Relaxed structures: P63/mmc Ru(10-11) on P4/nmm LaCuOSe(101)

6 cells of Ru(10-11) on 2 of LaCuOSe(101), with [1-210] along [010]; the film is strained by −0.1% and −1.0% in the plane and +0.6% along its normal. The learned potential PET-MAD placed the film on the substrate, for up to three pairs of terminations. DFT then relaxed up to 6 Å on each side of the interface, with the rest of the substrate held and the rest of the film rigid, and the same atoms of each slab alone.

The interface (Cu20La20O20Ru72Se20), relaxed in r2SCAN+rVV10:
152
Lattice="8.0851 0 0 0 9.6371 0 0 0 43.2" pbc="T T F"
Se 0.004 3.301 6.852
Se 4.047 3.301 6.852
O 4.041 6.851 7.47
O 8.084 6.851 7.47
Cu 2.025 2.529 7.798
Cu 6.067 2.529 7.798
La 2.013 5.767 7.895
La 6.056 5.767 7.895
La 4.04 8.778 8.767
La 8.083 8.778 8.767
O 2.02 7.721 9.234
O 6.063 7.721 9.234
Cu 0.005 2.937 9.338
Cu 4.048 2.937 9.338
Se 2.027 1.472 9.96
Se 6.07 1.472 9.96
Se 0 5.095 10.495
Se 4.043 5.095 10.495
Cu 2.02 3.709 11.087
Cu 6.062 3.709 11.087
O 0 8.502 11.087
O 4.043 8.502 11.087
La 2.021 7.404 11.635
La 6.063 7.404 11.635
La 0 0.853 12.417
La 4.043 0.853 12.417
Cu 0 4.55 12.935
Cu 4.043 4.55 12.935
O 2.021 9.368 12.935
O 6.064 9.368 12.935
Se 2.021 3.215 13.552
Se 6.064 3.215 13.552
Se 0 6.732 14.153
Se 4.043 6.732 14.153
O 0 0.579 14.77
O 4.043 0.579 14.77
Cu 2.021 5.398 14.77
Cu 6.064 5.398 14.77
La 2.021 9.095 15.289
La 6.064 9.095 15.289
La 0 2.549 16.087
La 4.043 2.549 16.087
O 2.021 1.427 16.605
O 6.064 1.427 16.605
Cu 0 6.246 16.605
Cu 4.043 6.246 16.605
Se 2.021 4.911 17.222
Se 6.064 4.911 17.222
Se 0 8.428 17.823
Se 4.043 8.428 17.823
O 0 2.275 18.44
O 4.043 2.275 18.44
Cu 2.021 7.093 18.44
Cu 6.064 7.093 18.44
La 2.021 1.153 18.958
La 6.064 1.153 18.958
La 0.024 4.222 19.74
La 4.019 4.222 19.74
O 6.064 3.156 20.23
O 2.021 3.08 20.306
Cu 4.081 8.001 20.281
Cu 8.046 8.001 20.281
Se 6.064 6.543 20.842
Se 2.021 6.613 20.818
Se 4.095 0.529 21.636
Se 8.032 0.529 21.636
Cu 2.021 8.875 21.727
Cu 6.063 8.779 21.896
O 0.031 3.994 22.106
O 4.011 3.994 22.106
La 6.064 3.013 22.616
La 2.021 2.798 22.747
La 0.086 5.98 23.309
La 3.955 5.98 23.308
O 2.021 4.864 23.827
O 6.063 4.834 24.136
Se 2.02 8.457 24.139
Se 6.064 7.913 24.23
Cu 4.704 1.061 24.286
Cu 7.423 1.061 24.286
Ru 4.765 4.538 25.894
Ru 7.362 4.538 25.895
Ru 2.021 4.57 25.876
Ru 0.702 9.406 25.971
Ru 3.34 9.406 25.97
Ru 6.063 9.407 26.022
Ru 6.063 2.301 26.236
Ru 0.662 2.361 26.21
Ru 3.38 2.361 26.21
Ru 2.021 7.147 26.255
Ru 4.724 7.148 26.272
Ru 7.402 7.148 26.272
Ru 2.021 0.83 27.925
Ru 0.678 5.642 27.871
Ru 3.363 5.642 27.871
Ru 6.063 5.654 27.924
Ru 4.712 0.842 27.959
Ru 7.415 0.842 27.959
Ru 2.021 3.404 28.225
Ru 4.706 3.407 28.231
Ru 7.421 3.407 28.231
Ru 0.672 8.238 28.253
Ru 3.37 8.238 28.253
Ru 6.063 8.256 28.298
Ru 0.673 1.973 29.998
Ru 3.369 1.973 29.998
Ru 6.063 1.961 30.014
Ru 2.021 6.781 29.996
Ru 4.714 6.781 30
Ru 7.413 6.781 30
Ru 6.064 4.548 30.317
Ru 0.675 4.554 30.314
Ru 3.367 4.554 30.314
Ru 2.021 9.378 30.328
Ru 4.713 9.373 30.333
Ru 7.414 9.373 30.333
Ru 2.021 3.073 32.034
Ru 4.716 3.073 32.034
Ru 7.411 3.073 32.034
Ru 0.674 7.892 32.034
Ru 3.369 7.892 32.034
Ru 6.064 7.892 32.034
Ru 0.674 0.848 32.372
Ru 3.369 0.848 32.372
Ru 6.064 0.848 32.372
Ru 2.021 5.666 32.372
Ru 4.716 5.666 32.372
Ru 7.411 5.666 32.372
Ru 0.674 4.189 34.127
Ru 3.369 4.189 34.127
Ru 6.064 4.189 34.127
Ru 2.022 9.007 34.127
Ru 4.716 9.007 34.127
Ru 7.412 9.007 34.127
Ru 2.02 1.97 34.43
Ru 4.715 1.97 34.43
Ru 7.41 1.97 34.43
Ru 0.673 6.788 34.43
Ru 3.368 6.788 34.43
Ru 6.063 6.788 34.43
Ru 0.674 0.435 36.115
Ru 3.37 0.435 36.115
Ru 6.065 0.435 36.115
Ru 2.022 5.254 36.115
Ru 4.717 5.254 36.115
Ru 7.412 5.254 36.115
Ru 0.673 3.046 36.398
Ru 3.368 3.046 36.398
Ru 6.063 3.046 36.398
Ru 2.021 7.864 36.398
Ru 4.716 7.864 36.398
Ru 7.411 7.864 36.398

The strained slab of P63/mmc Ru(10-11) alone (Ru72), relaxed in r2SCAN+rVV10:
72
Lattice="8.0851 0 0 0 9.6371 0 0 0 24" pbc="T T F"
Ru 2.023 4.502 6.788
Ru 4.718 4.502 6.788
Ru 7.413 4.502 6.788
Ru 0.675 9.32 6.788
Ru 3.37 9.32 6.788
Ru 6.065 9.32 6.788
Ru 0.675 2.304 7.078
Ru 3.37 2.304 7.078
Ru 6.065 2.304 7.078
Ru 2.023 7.122 7.078
Ru 4.718 7.122 7.078
Ru 7.413 7.122 7.078
Ru 2.023 0.791 8.747
Ru 4.718 0.791 8.747
Ru 7.413 0.791 8.747
Ru 0.675 5.61 8.747
Ru 3.37 5.61 8.747
Ru 6.065 5.61 8.747
Ru 2.023 3.389 9.045
Ru 4.718 3.389 9.045
Ru 7.413 3.389 9.045
Ru 0.675 8.208 9.045
Ru 3.37 8.208 9.045
Ru 6.065 8.208 9.045
Ru 0.675 1.929 10.814
Ru 3.37 1.929 10.814
Ru 6.065 1.929 10.814
Ru 2.023 6.748 10.814
Ru 4.718 6.748 10.814
Ru 7.413 6.748 10.814
Ru 0.675 4.52 11.146
Ru 3.37 4.519 11.146
Ru 6.065 4.519 11.146
Ru 2.023 9.338 11.146
Ru 4.718 9.338 11.146
Ru 7.413 9.338 11.146
Ru 2.023 3.037 12.85
Ru 4.718 3.037 12.85
Ru 7.413 3.037 12.85
Ru 0.675 7.856 12.85
Ru 3.37 7.856 12.85
Ru 6.065 7.856 12.85
Ru 0.675 0.812 13.188
Ru 3.37 0.812 13.188
Ru 6.065 0.812 13.188
Ru 2.023 5.631 13.188
Ru 4.718 5.631 13.188
Ru 7.413 5.631 13.188
Ru 0.675 4.153 14.943
Ru 3.37 4.153 14.943
Ru 6.066 4.153 14.943
Ru 2.023 8.971 14.943
Ru 4.718 8.971 14.943
Ru 7.413 8.971 14.943
Ru 2.022 1.934 15.246
Ru 4.717 1.934 15.246
Ru 7.412 1.934 15.246
Ru 0.674 6.753 15.246
Ru 3.369 6.753 15.246
Ru 6.064 6.753 15.246
Ru 0.676 0.399 16.931
Ru 3.371 0.399 16.931
Ru 6.066 0.399 16.931
Ru 2.024 5.218 16.931
Ru 4.719 5.218 16.931
Ru 7.414 5.218 16.931
Ru 0.675 3.01 17.214
Ru 3.37 3.01 17.214
Ru 6.065 3.01 17.214
Ru 2.022 7.828 17.214
Ru 4.717 7.828 17.214
Ru 7.412 7.828 17.214
